Relaxed structures from a DFT study of HfCl3 adsorbed on Hf/N-terminated HfN(100)

They can include metastable forms and reference structures, such as a clean host or a free molecule. Learned potentials proposed many of the starting structures, and made any amorphous part.

A slab (Cl3Hf41N40, net moment 0.8 μB), relaxed in rev-vdW-DF2 with the first 40 atoms held:
84
Lattice="10.1277 0 0 0 10.1277 0 0 0 25" pbc="T T F"
N 0.01 0 6
Hf 5.074 0 6
N 3.048 1.013 6
Hf 8.112 1.013 6
Hf 1.023 2.026 6
N 6.087 2.026 6
Hf 4.061 3.038 6
N 9.125 3.038 6
N 2.035 4.051 6
Hf 7.099 4.051 6
Hf 0.01 5.064 6
N 5.074 5.064 6
Hf 3.048 6.077 6
N 8.112 6.077 6
N 1.023 7.089 6
Hf 6.087 7.089 6
N 4.061 8.102 6
Hf 9.125 8.102 6
Hf 2.035 9.115 6
N 7.099 9.115 6
Hf 0.01 0 8.265
N 5.074 0 8.265
Hf 3.048 1.013 8.265
N 8.112 1.013 8.265
N 1.023 2.026 8.265
Hf 6.087 2.026 8.265
N 4.061 3.038 8.265
Hf 9.125 3.038 8.265
Hf 2.035 4.051 8.265
N 7.099 4.051 8.265
N 0.01 5.064 8.265
Hf 5.074 5.064 8.265
N 3.048 6.077 8.265
Hf 8.112 6.077 8.265
Hf 1.023 7.089 8.265
N 6.087 7.089 8.265
Hf 4.061 8.102 8.265
N 9.125 8.102 8.265
N 2.035 9.115 8.265
Hf 7.099 9.115 8.265
Hf 5.101 0.004 10.518
Hf 0.994 2.018 10.52
Hf 4.075 3.03 10.52
Hf 7.105 4.024 10.521
Hf 10.126 5.047 10.515
Hf 3.051 6.078 10.521
Hf 6.093 7.097 10.517
Hf 9.117 8.127 10.519
Hf 2.021 9.124 10.517
N 0.01 0.001 10.561
N 3.046 1.013 10.563
N 6.086 2.022 10.562
N 9.123 3.041 10.563
N 2.036 4.045 10.562
N 5.08 5.061 10.56
N 8.113 6.076 10.568
N 1.017 7.085 10.558
N 4.06 8.11 10.56
N 7.104 9.118 10.577
Hf 8.115 1.018 10.661
Hf 3.049 1.01 12.696
Hf 2.042 4.057 12.699
Hf 5.068 5.072 12.701
Hf 8.113 6.072 12.705
Hf 1.028 7.083 12.695
Hf 4.05 8.092 12.702
N 8.112 1.012 12.849
N 1.051 2.034 12.791
Hf 6.043 2.04 12.821
N 4.031 3.048 12.805
Hf 9.143 3.076 12.837
N 7.088 4.076 12.793
N 0.024 5.092 12.798
N 3.046 6.073 12.845
N 6.081 7.075 12.844
N 9.133 8.066 12.787
N 2.062 9.1 12.803
Hf 7.073 9.063 12.82
Hf 0.047 10.1 12.819
N 5.041 10.111 12.786
Hf 8.099 0.984 14.946
Cl 9.215 3.223 15.442
Cl 5.891 1.982 15.457
Cl 0.099 9.952 15.454

A slab (Cl3Hf41N40), relaxed in rev-vdW-DF2 with the first 40 atoms held:
84
Lattice="10.1277 0 0 0 10.1277 0 0 0 25" pbc="T T F"
N 0.01 0 6
Hf 5.074 0 6
N 3.048 1.013 6
Hf 8.112 1.013 6
Hf 1.023 2.026 6
N 6.087 2.026 6
Hf 4.061 3.038 6
N 9.125 3.038 6
N 2.035 4.051 6
Hf 7.099 4.051 6
Hf 0.01 5.064 6
N 5.074 5.064 6
Hf 3.048 6.077 6
N 8.112 6.077 6
N 1.023 7.089 6
Hf 6.087 7.089 6
N 4.061 8.102 6
Hf 9.125 8.102 6
Hf 2.035 9.115 6
N 7.099 9.115 6
Hf 0.01 0 8.265
N 5.074 0 8.265
Hf 3.048 1.013 8.265
N 8.112 1.013 8.265
N 1.023 2.026 8.265
Hf 6.087 2.026 8.265
N 4.061 3.038 8.265
Hf 9.125 3.038 8.265
Hf 2.035 4.051 8.265
N 7.099 4.051 8.265
N 0.01 5.064 8.265
Hf 5.074 5.064 8.265
N 3.048 6.077 8.265
Hf 8.112 6.077 8.265
Hf 1.023 7.089 8.265
N 6.087 7.089 8.265
Hf 4.061 8.102 8.265
N 9.125 8.102 8.265
N 2.035 9.115 8.265
Hf 7.099 9.115 8.265
Hf 5.066 0 10.512
Hf 8.136 1.014 10.52
Hf 4.039 3.028 10.519
Hf 7.114 4.041 10.517
Hf 0.016 5.035 10.521
Hf 3.044 6.057 10.513
Hf 6.094 7.087 10.525
Hf 9.13 8.104 10.519
Hf 2.032 9.13 10.517
N 0.016 0.006 10.587
N 3.042 1.016 10.584
Hf 1.023 2.028 10.636
N 6.085 2.022 10.564
N 9.121 3.033 10.57
N 2.035 4.053 10.568
N 5.08 5.056 10.555
N 8.121 6.07 10.555
N 1.027 7.079 10.564
N 4.058 8.094 10.557
N 7.102 9.12 10.559
Hf 6.089 2.018 12.702
Hf 5.082 5.063 12.694
Hf 8.11 6.077 12.7
Hf 1.028 7.076 12.704
Hf 4.073 8.085 12.702
Hf 7.096 9.101 12.707
Hf 3.087 0.971 12.802
N 8.085 0.993 12.786
N 1.017 2.043 12.85
N 4.098 3.04 12.786
Hf 9.091 3.029 12.828
N 7.082 4.049 12.799
Hf 2.071 4.062 12.826
N 0.009 5.066 12.798
N 3.063 6.085 12.796
N 2.054 9.061 12.788
Hf 0.004 10.07 12.805
N 5.086 10.112 12.848
N 6.092 7.078 12.852
N 9.13 8.081 12.853
Hf 1.114 1.772 15.072
Cl 9.039 2.999 15.402
Cl 2.129 4.08 15.399
Cl 1.679 0.134 16.642
